Relaxed structures from a DFT study of these cases:
- an In vacancy with added 3 H near the interface of amorphous Al2O3 on bixbyite In2O3(001)
- an In vacancy near the interface of amorphous Al2O3 on bixbyite In2O3(001)

They can include metastable forms and reference structures, such as a clean host or a free molecule. Learned potentials proposed many of the starting structures, and made any amorphous part.

A periodic cell (Al44H3In47O138), relaxed in r2SCAN:
232
Lattice="10.1571 0 0 0 10.1571 0 0 0 26.5713" pbc="T T T"
O 6.488 4.034 0.125
O 1.965 4.52 0.265
O 3.885 9.482 0.343
In 2.684 7.776 0.948
In 7.88 2.699 1.114
In 0.09 4.965 1.082
In 7.607 7.761 1.138
In 0.218 9.837 1.061
In 5.296 0.58 1.246
In 2.711 2.795 1.236
In 5.355 5.44 1.261
O 9.32 1.246 2.086
O 1.208 6.441 2.14
O 6.315 9.103 2.132
O 4.205 4.041 2.233
O 4.014 6.8 2.335
O 1.726 9.175 2.406
O 3.668 1.346 2.544
O 8.746 4.139 2.479
O 6.804 6.344 2.524
O 9.081 8.662 2.465
O 6.508 1.748 2.622
O 1.375 3.64 2.681
In 7.831 0.125 3.324
In 2.664 5.25 3.324
In 0.486 7.763 3.649
In 9.981 2.676 3.684
In 5.532 7.765 3.674
In 4.922 2.684 3.769
In 2.669 0.163 3.987
In 7.804 5.228 4.062
O 1.353 1.706 4.835
O 6.455 3.682 4.828
O 9.118 6.81 4.809
O 4.011 8.733 4.752
O 8.745 1.275 4.859
O 3.667 4.145 4.919
O 1.737 6.359 4.888
O 6.804 9.188 4.859
O 6.336 6.439 5.237
O 1.257 9.114 5.199
O 4.1 1.34 5.278
O 9.22 4.034 5.265
In 0.152 0.481 6.216
In 2.686 2.709 6.233
In 7.779 2.704 6.243
In 0.162 5.59 6.238
In 2.68 7.793 6.213
In 7.771 7.766 6.228
In 5.239 9.971 6.206
In 5.252 4.898 6.254
O 6.334 1.368 7.182
O 1.272 4.053 7.236
O 4.126 6.458 7.179
O 9.203 9.095 7.189
O 3.656 9.211 7.544
O 1.715 1.286 7.585
O 9.113 1.691 7.608
O 6.817 4.136 7.582
O 8.751 6.347 7.583
O 6.423 8.746 7.622
O 4.026 3.674 7.683
O 1.353 6.833 7.652
In 7.76 0.153 8.394
In 2.712 5.28 8.384
In 0.461 2.674 8.761
In 5.578 2.719 8.79
In 4.895 7.789 8.754
In 9.951 7.765 8.811
In 2.693 0.178 9.1
In 7.872 5.22 9.173
O 9.097 3.591 9.817
O 6.77 1.248 9.927
O 4.005 1.745 9.948
O 6.433 6.807 9.851
O 1.346 8.775 9.895
O 1.795 4.091 9.967
O 3.635 6.383 9.953
O 8.73 9.248 9.955
O 6.388 4.05 10.328
O 4.115 9.157 10.306
O 1.252 1.361 10.359
O 9.256 6.474 10.428
H 1.101 4.551 10.462
In 7.83 2.65 11.21
In 5.209 0.534 11.329
In 5.248 5.587 11.274
In 7.744 7.783 11.29
In 2.71 7.857 11.284
In 0.123 10 11.32
In 2.656 2.615 11.421
H 0.364 6.362 11.551
H 9.205 4.649 12.013
O 4.133 4.016 12.15
O 1.113 6.493 12.223
O 6.279 9.122 12.242
O 9.196 1.389 12.401
O 6.452 1.826 12.625
O 8.67 4.131 12.636
O 6.767 6.369 12.633
O 3.953 6.845 12.689
O 9.095 8.79 12.672
O 1.69 9.186 12.683
O 3.661 1.269 12.868
O 1.44 3.571 12.853
In 2.662 5.219 13.33
In 7.664 0.139 13.444
In 4.936 2.761 13.839
In 0.393 7.759 13.832
In 10.038 2.733 13.916
In 5.484 7.743 13.924
In 7.835 5.356 14.2
In 2.568 0.064 14.305
O 3.861 4.321 14.789
O 8.897 7.017 14.887
O 6.945 8.978 14.9
O 4.15 9.025 15.017
O 1.061 1.393 15.103
O 6.714 3.59 15.081
O 8.676 1.136 15.213
O 5.793 1.257 15.197
O 2.029 6.291 15.168
O 9.34 4.189 15.294
O 6.087 6.175 15.286
O 1.105 8.905 15.471
Al 7.245 2.012 15.784
Al 7.975 8.104 15.964
Al 4.79 0.131 16.087
Al 10.126 0.185 16.109
Al 3.043 4.929 16.246
O 3.347 1.155 16.273
Al 5.993 4.745 16.256
O 1.598 3.863 16.39
Al 1.651 7.324 16.635
Al 1.916 2.082 16.731
Al 0.054 4.782 16.695
O 9.126 9.075 16.937
O 4.607 4.076 17.112
O 0.105 6.508 17.193
O 7.445 4.878 17.382
O 7.062 7.611 17.373
O 0.625 1.082 17.545
O 7.291 2.065 17.551
O 2.851 6.142 17.574
O 5.581 9.894 17.586
O 1.457 8.502 18.023
O 9.756 3.934 18.287
Al 7.991 3.477 18.402
Al 7.588 6.317 18.401
Al 9.863 8.133 18.366
O 2.439 2.778 18.46
Al 4.159 3.194 18.557
Al 5.85 8.294 18.584
Al 6.511 0.812 18.716
O 4.135 7.986 18.964
Al 0.754 0.705 19.281
Al 1.08 3.592 19.337
Al 2.598 8.719 19.345
O 5.009 1.814 19.378
Al 3.337 6.215 19.363
O 6.209 6.596 19.404
O 8.902 6.946 19.451
O 4.276 4.57 19.644
O 6.807 9.407 19.612
O 9.738 9.533 19.617
O 6.933 3.915 19.718
O 2.458 0.27 19.764
O 7.718 1.447 20.034
O 0.298 2.199 20.166
O 1.863 4.895 20.219
O 2.108 7.327 20.291
Al 5.943 5.322 20.597
Al 8.233 9.834 20.664
Al 3.939 1.016 20.772
Al 6.493 2.57 20.911
O 4.292 6.261 21.215
Al 8.569 6.783 21.255
Al 3.699 4.251 21.414
O 3.107 2.485 21.503
Al 9.266 2.272 21.561
Al 1.662 6.17 21.628
O 5.543 1.228 21.732
O 7.31 5.679 21.738
O 5.452 3.947 21.782
O 7.903 8.371 21.801
O 3.748 9.5 21.77
O 9.174 0.542 22.017
O 10.055 6.119 22.001
O 7.762 2.952 22.102
Al 3.995 7.72 22.191
O 0.152 3.392 22.502
O 2.49 4.684 22.669
Al 1.834 2.864 22.807
O 1.501 0.978 22.938
O 2.402 7.358 22.856
Al 6.945 4.242 23.083
Al 2.944 0.001 23.2
Al 6.95 8.296 23.344
Al 0.013 0.085 23.397
Al 9.965 4.957 23.402
Al 5.742 1.193 23.477
O 5.225 7.743 23.488
O 0.117 8.58 23.952
O 6.912 10.027 23.979
O 4.119 0.928 24.12
O 6.174 2.738 24.162
O 8.44 4.674 24.169
O 6.131 5.396 24.169
O 7.957 7.379 24.438
Al 1.764 7.713 24.536
O 1.669 3.161 24.591
O 0.863 5.881 24.56
O 2.505 9.359 24.656
O 9.504 1.065 24.779
Al 4.839 6.367 24.888
Al 2.334 4.879 25.153
O 4.115 4.593 25.295
Al 7.498 5.798 25.264
Al 7.937 0.361 25.373
O 3.143 6.819 25.447
Al 9.458 7.778 25.393
Al 0.481 2.263 25.57
Al 5.279 3.281 25.573
Al 3.241 0.483 25.748
O 6.029 6.741 26.289
O 0.888 8.08 26.323
O 8.62 9.155 26.305
O 4.232 2.019 26.431
O 1.606 1.182 26.523
O 6.954 1.181 26.516
O 8.801 6.345 26.544
O 9.6 3.234 26.555

A periodic cell (Al44H3In47O138), relaxed in r2SCAN:
232
Lattice="10.1571 0 0 0 10.1571 0 0 0 26.5713" pbc="T T T"
O 6.493 4.033 0.116
O 1.96 4.522 0.257
O 3.881 9.474 0.338
In 2.677 7.771 0.943
In 7.876 2.694 1.11
In 0.085 4.961 1.074
In 7.606 7.755 1.137
In 0.214 9.833 1.061
In 5.292 0.572 1.241
In 2.704 2.791 1.224
In 5.349 5.435 1.249
O 9.314 1.241 2.086
O 1.194 6.443 2.132
O 6.312 9.095 2.129
O 4.2 4.033 2.211
O 4.008 6.795 2.324
O 1.722 9.17 2.405
O 3.659 1.336 2.533
O 8.739 4.136 2.472
O 6.796 6.339 2.519
O 9.077 8.657 2.468
O 6.506 1.735 2.615
O 1.363 3.637 2.665
In 7.829 0.12 3.322
In 2.652 5.248 3.299
In 4.911 2.672 3.749
In 9.975 2.674 3.677
In 0.485 7.767 3.654
In 5.524 7.758 3.664
In 2.663 0.154 3.987
In 7.79 5.218 4.056
O 1.347 1.701 4.816
O 6.441 3.668 4.801
O 9.111 6.807 4.817
O 4.008 8.718 4.751
O 8.749 1.262 4.867
O 3.645 4.134 4.876
O 1.737 6.366 4.868
O 6.797 9.184 4.854
O 6.324 6.434 5.234
O 1.254 9.115 5.213
O 4.096 1.329 5.266
O 9.196 4.03 5.252
In 0.168 0.512 6.24
In 2.67 2.704 6.217
In 7.777 2.677 6.219
In 5.198 4.888 6.203
In 0.167 5.581 6.215
In 2.682 7.775 6.215
In 7.762 7.774 6.214
In 5.226 9.959 6.202
O 6.344 1.337 7.173
O 1.263 4.057 7.159
O 4.11 6.432 7.202
O 9.198 9.115 7.178
O 6.76 4.096 7.503
O 3.648 9.207 7.545
O 1.711 1.297 7.583
O 4.034 3.644 7.62
O 8.741 6.364 7.604
O 1.356 6.815 7.637
O 6.421 8.734 7.624
O 9.12 1.733 7.66
In 7.773 0.146 8.399
In 2.702 5.222 8.445
In 5.534 2.666 8.749
In 10 7.785 8.745
In 0.487 2.787 8.807
In 4.881 7.792 8.75
In 7.68 5.2 9.015
In 2.677 0.194 9.101
O 9.047 3.774 9.809
O 6.481 6.809 9.847
O 6.801 1.25 9.924
O 4.007 1.73 9.939
O 1.826 4.044 9.89
O 1.356 8.757 9.903
O 8.73 9.13 9.939
O 3.678 6.409 9.97
O 6.316 4.039 10.273
H 9.629 5.456 10.324
O 4.126 9.169 10.304
O 1.219 1.346 10.355
O 9.444 6.419 10.448
In 7.822 2.696 11.181
In 5.187 0.567 11.336
In 2.604 2.73 11.336
In 5.242 5.588 11.287
In 7.707 7.801 11.312
In 2.749 7.874 11.303
In 0.127 9.99 11.311
H 0.537 6.313 11.636
O 4.137 4.032 12.173
H 9.411 4.503 12.152
O 6.269 9.144 12.246
O 1.215 6.513 12.328
O 9.18 1.382 12.371
O 6.455 1.859 12.604
O 6.81 6.355 12.615
O 9.095 8.768 12.648
O 8.698 4.095 12.665
O 3.996 6.857 12.709
O 1.692 9.201 12.687
O 3.648 1.305 12.843
O 1.448 3.568 12.914
In 7.66 0.166 13.431
In 2.686 5.214 13.365
In 4.927 2.766 13.828
In 10.041 2.703 13.942
In 0.405 7.793 13.854
In 5.494 7.757 13.941
In 7.867 5.356 14.213
In 2.588 0.098 14.286
O 3.917 4.352 14.82
O 8.918 7.025 14.894
O 6.973 8.986 14.884
O 4.159 9.052 15.016
O 1.077 1.388 15.122
O 6.726 3.597 15.072
O 8.693 1.149 15.203
O 5.813 1.259 15.18
O 2.072 6.295 15.205
O 9.355 4.191 15.313
O 6.122 6.191 15.279
O 1.129 8.915 15.485
Al 7.257 2.025 15.779
Al 7.985 8.11 15.965
Al 4.799 0.155 16.087
Al 10.149 0.184 16.123
Al 5.986 4.748 16.236
O 3.371 1.19 16.279
Al 3.06 4.943 16.269
O 1.618 3.871 16.401
Al 1.929 2.092 16.747
Al 0.072 4.788 16.708
Al 1.674 7.329 16.656
O 9.136 9.08 16.938
O 4.622 4.087 17.132
O 0.122 6.515 17.203
O 7.444 4.884 17.374
O 7.065 7.623 17.372
O 7.302 2.07 17.547
O 0.635 1.089 17.556
O 2.87 6.151 17.604
O 5.592 9.905 17.58
O 1.463 8.512 18.034
O 9.764 3.942 18.296
Al 7.994 3.488 18.396
Al 7.582 6.321 18.395
Al 9.868 8.132 18.37
O 2.446 2.784 18.475
Al 4.167 3.2 18.567
Al 5.854 8.305 18.583
Al 6.52 0.819 18.716
O 4.142 8.01 18.977
Al 0.755 0.707 19.291
O 5.016 1.817 19.381
Al 1.085 3.595 19.352
Al 3.37 6.234 19.381
O 6.199 6.595 19.394
O 8.896 6.948 19.448
Al 2.599 8.726 19.36
O 6.811 9.412 19.611
O 9.741 9.533 19.622
O 6.935 3.917 19.714
O 4.279 4.572 19.656
O 2.459 0.277 19.774
O 7.721 1.449 20.034
O 0.298 2.201 20.173
O 1.868 4.883 20.251
O 2.112 7.324 20.294
Al 5.944 5.32 20.595
Al 8.233 9.837 20.666
Al 3.943 1.019 20.776
Al 6.496 2.571 20.909
O 4.297 6.271 21.214
Al 8.569 6.785 21.253
Al 3.696 4.25 21.421
O 3.109 2.484 21.511
Al 9.268 2.275 21.566
Al 1.663 6.169 21.633
O 5.547 1.227 21.733
O 7.31 5.682 21.734
O 5.453 3.948 21.782
O 7.902 8.373 21.8
O 3.747 9.501 21.77
O 9.172 0.544 22.019
O 10.054 6.121 22
O 7.763 2.956 22.1
Al 3.996 7.725 22.195
O 0.155 3.394 22.507
O 2.502 4.685 22.693
Al 1.836 2.863 22.813
O 1.498 0.977 22.936
O 2.402 7.359 22.856
Al 6.941 4.241 23.082
Al 2.941 0.002 23.198
Al 6.95 8.295 23.343
Al 0.011 0.082 23.397
Al 9.958 4.96 23.401
Al 5.742 1.19 23.477
O 5.224 7.746 23.491
O 0.114 8.577 23.949
O 6.912 10.024 23.977
O 4.118 0.924 24.118
O 6.171 2.737 24.16
O 8.434 4.673 24.168
O 6.127 5.398 24.164
O 7.955 7.375 24.436
Al 1.76 7.712 24.535
O 1.673 3.152 24.596
O 0.858 5.88 24.558
O 2.499 9.359 24.653
O 9.502 1.06 24.779
Al 4.837 6.367 24.887
Al 2.336 4.877 25.143
O 4.118 4.592 25.306
Al 7.492 5.794 25.263
Al 7.936 0.356 25.372
O 3.14 6.817 25.439
Al 9.455 7.773 25.391
Al 0.479 2.257 25.569
Al 5.278 3.276 25.573
Al 3.239 0.479 25.745
O 6.027 6.74 26.286
O 0.884 8.078 26.319
O 8.619 9.151 26.305
O 4.231 2.012 26.426
O 1.602 1.175 26.523
O 6.949 1.177 26.51
O 8.797 6.342 26.541
O 9.596 3.228 26.551

A periodic cell (Al44H3In47O138), relaxed in r2SCAN:
232
Lattice="10.1571 0 0 0 10.1571 0 0 0 26.5713" pbc="T T T"
O 6.499 4.037 0.115
O 1.963 4.522 0.253
O 3.886 9.476 0.338
In 2.682 7.77 0.936
In 7.882 2.698 1.109
In 0.09 4.966 1.068
In 7.606 7.758 1.137
In 0.217 9.832 1.058
In 5.297 0.576 1.24
In 2.711 2.793 1.222
In 5.352 5.439 1.247
O 9.32 1.242 2.089
O 1.202 6.441 2.13
O 6.316 9.101 2.133
O 4.21 4.035 2.212
O 4.013 6.797 2.325
O 1.728 9.168 2.401
O 3.671 1.341 2.534
O 8.746 4.139 2.476
O 6.799 6.34 2.524
O 9.08 8.657 2.469
O 6.516 1.744 2.617
O 1.376 3.64 2.668
In 7.833 0.123 3.322
In 2.665 5.249 3.301
In 0.49 7.761 3.648
In 4.933 2.682 3.748
In 9.985 2.678 3.674
In 5.528 7.76 3.667
In 2.679 0.146 3.976
In 7.799 5.225 4.059
O 1.362 1.694 4.803
O 6.455 3.676 4.83
O 9.116 6.811 4.823
O 4.014 8.717 4.756
O 8.753 1.273 4.868
O 3.678 4.142 4.88
O 1.743 6.359 4.867
O 6.801 9.19 4.856
O 6.332 6.437 5.242
O 1.265 9.102 5.202
O 4.123 1.325 5.256
O 9.209 4.036 5.257
In 0.17 0.492 6.201
In 2.714 2.698 6.187
In 7.79 2.695 6.234
In 5.228 4.894 6.237
In 0.176 5.585 6.216
In 2.689 7.765 6.217
In 7.758 7.78 6.217
In 5.236 9.96 6.214
O 1.298 4.037 7.122
O 6.354 1.357 7.185
O 4.109 6.426 7.207
O 9.188 9.132 7.164
O 1.764 1.236 7.534
O 3.658 9.192 7.547
O 4.055 3.644 7.64
O 6.817 4.122 7.571
O 8.747 6.378 7.608
O 1.345 6.809 7.639
O 6.419 8.741 7.636
O 9.142 1.739 7.652
In 7.762 0.17 8.405
In 2.69 5.215 8.45
In 0.6 2.664 8.692
In 9.98 7.826 8.736
In 5.563 2.697 8.786
In 4.864 7.788 8.772
In 2.693 0.15 9.117
In 7.735 5.283 9.09
O 9.159 3.715 9.816
O 6.81 1.3 9.945
O 4.01 1.731 9.934
O 1.741 4.018 9.865
O 6.454 6.838 9.866
O 1.331 8.751 9.886
O 8.717 9.213 9.935
O 3.664 6.374 9.966
O 1.229 1.325 10.325
O 6.422 4.076 10.322
H 9.861 4.214 10.279
O 4.084 9.136 10.336
O 9.258 6.508 10.407
H 10.002 6.342 11.044
In 2.588 2.722 11.334
In 7.79 2.692 11.279
In 5.237 5.606 11.319
In 2.646 7.788 11.317
In 7.691 7.854 11.323
In 0.112 10.005 11.321
In 5.146 0.557 11.357
O 4.111 4.032 12.135
H 9.526 4.573 12.311
O 1.154 6.476 12.295
O 6.25 9.166 12.258
O 9.16 1.41 12.38
O 6.413 1.859 12.641
O 6.802 6.38 12.632
O 8.726 4.146 12.659
O 4.001 6.859 12.701
O 9.071 8.81 12.667
O 1.668 9.229 12.662
O 3.623 1.304 12.844
O 1.403 3.531 12.888
In 2.594 5.245 13.318
In 7.64 0.165 13.461
In 4.874 2.777 13.844
In 0.404 7.735 13.796
In 10.029 2.695 13.977
In 5.468 7.752 13.953
In 7.848 5.369 14.222
In 2.561 0.074 14.28
O 3.829 4.342 14.772
O 8.904 7.03 14.894
O 6.943 8.981 14.903
O 4.138 9.052 15.023
O 1.067 1.373 15.131
O 6.705 3.605 15.075
O 8.675 1.156 15.207
O 5.792 1.265 15.19
O 2.052 6.28 15.228
O 9.335 4.192 15.325
O 6.088 6.184 15.29
O 1.098 8.889 15.461
Al 7.236 2.032 15.782
Al 7.979 8.11 15.968
Al 4.781 0.154 16.092
Al 10.146 0.164 16.123
Al 3.028 4.949 16.243
O 3.357 1.189 16.291
Al 5.989 4.752 16.258
O 1.593 3.862 16.41
Al 1.646 7.33 16.647
Al 0.058 4.79 16.718
Al 1.916 2.087 16.753
O 9.122 9.082 16.948
O 4.599 4.082 17.103
O 0.097 6.517 17.216
O 7.44 4.882 17.387
O 7.061 7.618 17.376
O 7.288 2.074 17.55
O 0.622 1.081 17.559
O 2.85 6.141 17.607
O 5.581 9.903 17.583
O 1.45 8.515 18.028
O 9.755 3.943 18.311
Al 7.989 3.483 18.407
Al 7.579 6.322 18.404
Al 9.857 8.13 18.374
O 2.436 2.78 18.481
Al 4.155 3.202 18.551
Al 5.848 8.305 18.582
Al 6.51 0.819 18.715
O 4.134 8.006 18.974
Al 0.747 0.703 19.293
O 5.007 1.822 19.379
Al 1.079 3.59 19.359
Al 3.37 6.236 19.369
O 6.194 6.596 19.399
Al 2.589 8.721 19.351
O 8.889 6.948 19.459
O 4.276 4.574 19.644
O 6.803 9.413 19.613
O 9.734 9.529 19.629
O 6.928 3.918 19.72
O 2.452 0.271 19.774
O 7.714 1.45 20.033
O 0.292 2.196 20.178
O 1.871 4.865 20.274
O 2.102 7.316 20.286
Al 5.935 5.319 20.596
Al 8.225 9.837 20.667
Al 3.934 1.019 20.771
Al 6.485 2.572 20.909
O 4.287 6.269 21.212
Al 8.561 6.785 21.259
Al 3.678 4.252 21.411
O 3.1 2.482 21.511
Al 9.261 2.274 21.569
Al 1.658 6.17 21.632
O 5.54 1.226 21.731
O 7.301 5.681 21.739
O 5.44 3.948 21.781
O 7.895 8.373 21.805
O 3.744 9.498 21.772
O 9.162 0.543 22.023
O 10.049 6.12 22.004
O 7.755 2.956 22.1
Al 3.991 7.723 22.193
O 0.15 3.391 22.513
O 2.502 4.682 22.709
Al 1.832 2.86 22.814
O 1.493 0.974 22.937
O 2.396 7.359 22.854
Al 6.935 4.244 23.079
Al 2.937 0 23.198
Al 6.944 8.294 23.346
Al 0.007 0.081 23.397
Al 9.955 4.958 23.403
Al 5.737 1.191 23.475
O 5.22 7.743 23.492
O 0.111 8.576 23.95
O 6.905 10.024 23.982
O 4.114 0.924 24.118
O 6.169 2.735 24.16
O 8.431 4.672 24.169
O 6.123 5.396 24.168
O 7.951 7.375 24.439
Al 1.758 7.711 24.533
O 1.673 3.145 24.598
O 0.854 5.879 24.561
O 2.498 9.358 24.654
O 9.501 1.058 24.782
Al 4.835 6.369 24.886
Al 2.336 4.87 25.133
O 4.118 4.595 25.313
Al 7.491 5.791 25.265
Al 7.934 0.355 25.373
O 3.139 6.82 25.439
Al 9.453 7.772 25.391
Al 0.48 2.253 25.57
Al 5.281 3.281 25.572
Al 3.24 0.478 25.744
O 6.027 6.745 26.288
O 0.882 8.078 26.321
O 8.617 9.15 26.307
O 4.235 2.014 26.427
O 1.605 1.174 26.526
O 6.954 1.179 26.516
O 8.796 6.341 26.544
O 9.601 3.228 26.554

A periodic cell (Al44H3In47O138), relaxed in r2SCAN:
232
Lattice="10.1571 0 0 0 10.1571 0 0 0 26.5713" pbc="T T T"
O 6.555 4.01 0.127
O 1.954 4.532 0.191
O 3.867 9.415 0.328
In 2.648 7.718 0.914
In 0.09 4.943 1.018
In 7.878 2.666 1.133
In 7.587 7.713 1.128
In 0.203 9.79 1.061
In 5.265 0.534 1.245
In 2.707 2.803 1.172
In 5.297 5.393 1.177
O 9.309 1.209 2.086
O 1.18 6.41 2.126
O 6.302 9.069 2.119
O 4.192 4.009 2.22
O 3.986 6.763 2.297
O 1.712 9.13 2.401
O 3.644 1.326 2.52
O 8.758 4.125 2.471
O 6.756 6.296 2.492
O 9.061 8.623 2.458
O 6.49 1.71 2.618
O 1.376 3.613 2.638
In 7.819 0.098 3.307
In 2.645 5.225 3.293
In 0.477 7.738 3.636
In 5.505 7.729 3.636
In 4.904 2.662 3.741
In 9.979 2.67 3.655
In 2.652 0.148 3.959
In 7.789 5.214 4.027
O 4.004 8.718 4.727
O 8.735 1.267 4.836
O 1.348 1.708 4.82
O 6.438 3.669 4.796
O 9.103 6.795 4.8
O 6.784 9.175 4.837
O 3.648 4.133 4.901
O 1.73 6.343 4.873
O 6.322 6.43 5.216
O 1.248 9.107 5.189
O 4.083 1.329 5.261
O 9.21 4.025 5.252
In 0.148 0.498 6.185
In 2.683 2.704 6.221
In 7.767 2.689 6.203
In 5.228 4.888 6.213
In 0.153 5.577 6.219
In 2.68 7.787 6.184
In 7.75 7.77 6.193
In 5.232 9.968 6.178
O 9.181 9.124 7.141
O 6.32 1.37 7.166
O 1.274 4.058 7.232
O 4.121 6.454 7.168
O 6.795 4.133 7.527
O 3.646 9.213 7.525
O 1.709 1.289 7.578
O 9.111 1.701 7.587
O 8.751 6.383 7.576
O 1.354 6.833 7.631
O 6.423 8.761 7.602
O 4.026 3.671 7.673
In 7.747 0.186 8.388
In 2.716 5.276 8.375
In 4.894 7.801 8.72
In 9.978 7.851 8.702
In 0.456 2.677 8.752
In 5.594 2.726 8.785
In 2.711 0.205 9.089
In 7.808 5.209 9.077
O 9.11 3.673 9.751
O 6.444 6.83 9.816
O 6.83 1.321 9.93
O 4.014 1.777 9.948
O 3.637 6.396 9.948
O 1.357 8.76 9.888
O 8.733 9.226 9.911
O 1.818 4.083 9.974
O 6.391 4.086 10.302
O 9.184 6.538 10.319
O 4.146 9.191 10.276
O 1.268 1.36 10.357
H 1.11 4.521 10.468
H 9.782 6.134 10.959
In 5.251 0.601 11.303
In 7.92 2.815 11.293
In 5.266 5.603 11.273
In 2.769 7.891 11.256
In 7.664 7.862 11.282
In 0.12 9.992 11.306
In 2.669 2.631 11.449
O 4.174 4.036 12.187
O 6.261 9.177 12.238
O 9.227 1.369 12.377
H 0.45 5.426 12.509
O 0.994 6.244 12.454
O 6.478 1.867 12.598
O 6.77 6.409 12.603
O 9.084 8.768 12.636
O 8.785 4.126 12.724
O 3.959 6.879 12.678
O 1.687 9.095 12.664
O 3.671 1.269 12.866
O 1.555 3.567 12.954
In 7.682 0.187 13.432
In 2.765 5.241 13.432
In 4.978 2.773 13.833
In 10.023 2.803 13.912
In 0.358 7.754 13.852
In 5.497 7.765 13.933
In 7.892 5.31 14.161
In 2.54 0.078 14.289
O 4.031 4.401 14.878
O 8.91 6.984 14.923
O 6.974 8.988 14.855
O 4.153 9.077 15.013
O 1.061 1.428 15.108
O 6.728 3.596 15.074
O 8.68 1.13 15.21
O 5.825 1.283 15.17
O 2.141 6.307 15.248
O 6.156 6.21 15.266
O 9.359 4.16 15.427
O 1.109 8.934 15.444
Al 7.279 2.041 15.789
Al 7.958 8.091 15.937
Al 4.778 0.212 16.057
Al 10.12 0.207 16.104
Al 5.946 4.747 16.191
O 3.349 1.22 16.295
Al 3.118 4.982 16.322
O 1.67 3.919 16.444
Al 1.736 7.352 16.673
Al 1.905 2.122 16.759
Al 0.103 4.795 16.773
O 9.117 9.063 16.91
O 4.632 4.095 17.194
O 0.204 6.525 17.253
O 7.008 7.656 17.349
O 7.419 4.897 17.36
O 5.637 10.007 17.52
O 0.601 1.112 17.552
O 7.336 2.105 17.555
O 3.054 6.264 17.601
O 1.439 8.576 17.991
Al 9.839 8.119 18.326
Al 8.002 3.537 18.4
O 9.784 3.99 18.386
Al 7.423 6.322 18.37
O 2.404 2.811 18.537
Al 5.851 8.457 18.472
Al 4.13 3.221 18.62
Al 6.531 0.882 18.709
O 4.178 8.239 18.957
O 5.914 6.497 19.233
Al 0.717 0.71 19.288
Al 3.813 6.424 19.308
Al 2.566 8.76 19.31
O 4.996 1.823 19.393
O 8.748 6.96 19.404
Al 1.079 3.586 19.487
O 6.818 9.432 19.568
O 9.722 9.507 19.621
O 6.9 3.923 19.706
O 4.188 4.58 19.73
O 2.412 0.282 19.791
O 7.695 1.451 20.041
O 2.188 7.248 20.115
O 0.258 2.173 20.214
O 1.803 4.714 20.643
Al 5.892 5.279 20.607
Al 8.209 9.862 20.659
Al 3.929 1.004 20.78
Al 6.491 2.566 20.917
O 4.377 6.353 21.206
Al 8.492 6.821 21.219
Al 1.549 6.31 21.45
O 3.086 2.425 21.539
Al 3.616 4.216 21.504
Al 9.301 2.281 21.644
O 5.547 1.209 21.739
O 7.249 5.717 21.686
O 5.434 3.926 21.789
O 7.844 8.399 21.787
O 3.727 9.483 21.773
O 9.989 6.171 21.94
O 9.141 0.541 22.038
O 7.777 2.985 22.089
Al 3.994 7.726 22.224
O 0.208 3.391 22.584
O 2.348 7.304 22.749
O 1.464 0.934 22.95
Al 1.891 2.802 22.928
Al 6.899 4.223 23.081
O 2.799 4.467 23.081
Al 2.916 10.142 23.191
Al 6.92 8.3 23.348
Al 10.14 0.045 23.404
Al 9.934 4.981 23.361
Al 5.709 1.175 23.484
O 5.202 7.757 23.528
O 0.098 8.535 23.929
O 6.881 10.016 23.992
O 4.084 0.903 24.122
O 8.408 4.686 24.124
O 6.094 5.388 24.149
O 6.154 2.721 24.163
O 7.938 7.368 24.417
O 0.866 5.84 24.491
Al 1.736 7.634 24.479
O 2.5 9.284 24.617
O 1.697 3.001 24.7
O 9.474 1.011 24.791
Al 4.843 6.367 24.903
Al 2.415 4.782 25.025
Al 7.479 5.783 25.244
O 3.134 6.767 25.343
Al 7.905 0.328 25.388
Al 9.438 7.753 25.381
Al 0.453 2.176 25.609
Al 5.324 3.222 25.63
O 4.208 4.597 25.563
Al 3.21 0.416 25.741
O 6.046 6.742 26.277
O 0.874 8.029 26.297
O 8.601 9.121 26.308
O 4.228 1.957 26.431
O 6.921 1.165 26.516
O 8.794 6.316 26.513
O 1.578 1.083 26.554
O 9.583 3.182 26.559
